Relaxed surfaces of Ir2YLa3 (R-3m)

Miller indices refer to the conventional cell with roughly a = 8.6 Å, c = 17.6 Å. A slab's termination, or an adsorbate's site, needn't be the most stable one. Unless it was free, the lattice is the bulk crystal's, which may come from another functional.

A (0001) slab (8 Ir, 12 La and 4 Y atoms, net moment 1.3 μB), relaxed in r2SCAN:
24
Lattice="8.5335 0 0 -4.2667 7.3902 0 0 0 24.6029" pbc="T T F"
La 4.267 0.028 7.809
La 2.157 3.681 7.809
La 6.376 3.681 7.809
Y 0 0 7.973
Ir 0 4.927 9.188
Ir 2.138 1.234 9.261
Ir 6.396 1.234 9.261
Ir 4.267 4.922 9.261
Y 4.267 2.463 10.611
La 0 2.483 10.724
La -2.116 6.149 10.724
La 2.116 6.149 10.724
La 2.15 1.241 13.879
La 6.383 1.241 13.879
La 4.267 4.907 13.879
Y 0 4.927 13.992
Ir 0 2.468 15.342
Ir -2.129 6.156 15.342
Ir 2.129 6.156 15.342
Ir 4.267 2.463 15.415
Y 0 0 16.63
La -2.109 3.709 16.794
La 2.109 3.709 16.794
La 0 7.363 16.794
